Relaxed structures: In0.0625Al0.0625Ga0.875Sb/Al0.4375Ga0.5625Sb on GaSb(001)

Each layer is strained to the substrate's lattice, and an alloy is one quasirandom cell.

A superlattice of the two layers (Al12Ga34In2Sb48), relaxed in r2SCAN:
96
Lattice="8.6394 0 0 0 8.6394 0 0 0 36.9852" pbc="T T T"
Ga 0.019 4.339 0.747
Ga 4.302 4.337 0.755
Al 0.021 8.623 0.752
Ga 4.301 8.623 0.757
Sb 6.482 4.406 2.238
Sb 6.475 8.545 2.244
Sb 2.168 0.001 2.329
Sb 2.16 4.321 2.319
Ga 2.166 2.164 3.866
In 6.481 2.159 3.855
Ga 2.164 6.478 3.864
Ga 6.478 6.474 3.86
Sb 0.001 6.48 5.398
Sb 4.322 6.477 5.402
Sb 0.087 2.16 5.477
Sb 4.24 2.161 5.48
Ga 0.016 4.337 6.961
Ga 4.308 4.337 6.962
Ga 0.016 8.622 6.963
Ga 4.307 8.622 6.963
Sb 6.481 0 8.481
Sb 2.164 4.333 8.498
Sb 6.48 4.321 8.477
Sb 2.161 8.626 8.502
Ga 2.163 2.163 10.016
Ga 6.479 2.164 10.016
Ga 2.163 6.476 10.015
Ga 6.479 6.477 10.014
Sb 0.015 6.475 11.53
Sb 4.307 6.48 11.536
Sb 0.003 2.168 11.551
Sb 4.32 2.16 11.556
Ga 0.019 4.335 13.073
Ga 4.304 4.333 13.073
Al 0.02 8.627 13.08
Ga 4.303 8.627 13.076
Sb 2.164 4.321 14.64
Sb 6.48 4.403 14.559
Sb 6.472 8.55 14.566
Sb 2.173 0.001 14.651
Ga 2.173 2.164 16.186
In 6.478 2.159 16.181
Ga 2.169 6.478 16.184
Ga 6.47 6.474 16.178
Sb 4.322 6.477 17.733
Sb 8.636 6.479 17.709
Sb 0.093 2.16 17.799
Sb 4.238 2.161 17.816
Al 0.01 4.342 19.293
Ga 4.308 4.339 19.302
Al 0.01 8.617 19.294
Ga 4.307 8.619 19.303
Sb 2.166 4.347 20.846
Sb 6.469 4.323 20.825
Sb 6.471 8.636 20.829
Sb 2.164 8.611 20.851
Al 2.163 2.162 22.365
Ga 6.468 2.163 22.362
Ga 2.166 6.476 22.39
Ga 6.469 6.476 22.367
Sb 4.326 2.16 23.91
Sb 8.626 2.167 23.895
Sb 4.323 6.479 23.911
Sb 8.632 6.472 23.895
Ga 4.325 4.322 25.436
Ga 8.631 4.322 25.433
Ga 4.325 8.637 25.436
Al 8.63 8.637 25.435
Sb 2.167 0.001 26.967
Sb 2.16 4.319 26.96
Sb 6.476 4.326 26.974
Sb 6.468 8.631 26.982
Al 2.165 2.162 28.514
Al 6.472 2.16 28.518
Al 2.163 6.478 28.51
Ga 6.468 6.476 28.512
Sb 8.626 6.48 30.042
Sb 4.32 2.162 30.073
Sb 8.637 2.16 30.053
Sb 4.327 6.478 30.064
Ga 4.325 4.323 31.602
Al 8.633 4.323 31.594
Ga 4.324 8.637 31.603
Al 8.633 8.636 31.595
Sb 2.167 4.323 33.123
Sb 6.47 4.318 33.147
Sb 2.165 8.636 33.127
Sb 6.471 0.002 33.151
Ga 2.168 6.476 34.645
Al 2.166 2.163 34.673
Ga 6.469 2.163 34.687
Ga 6.47 6.477 34.677
Sb 4.322 2.16 36.233
Sb 8.635 2.168 36.215
Sb 0.021 6.474 36.175
Sb 4.298 6.48 36.194
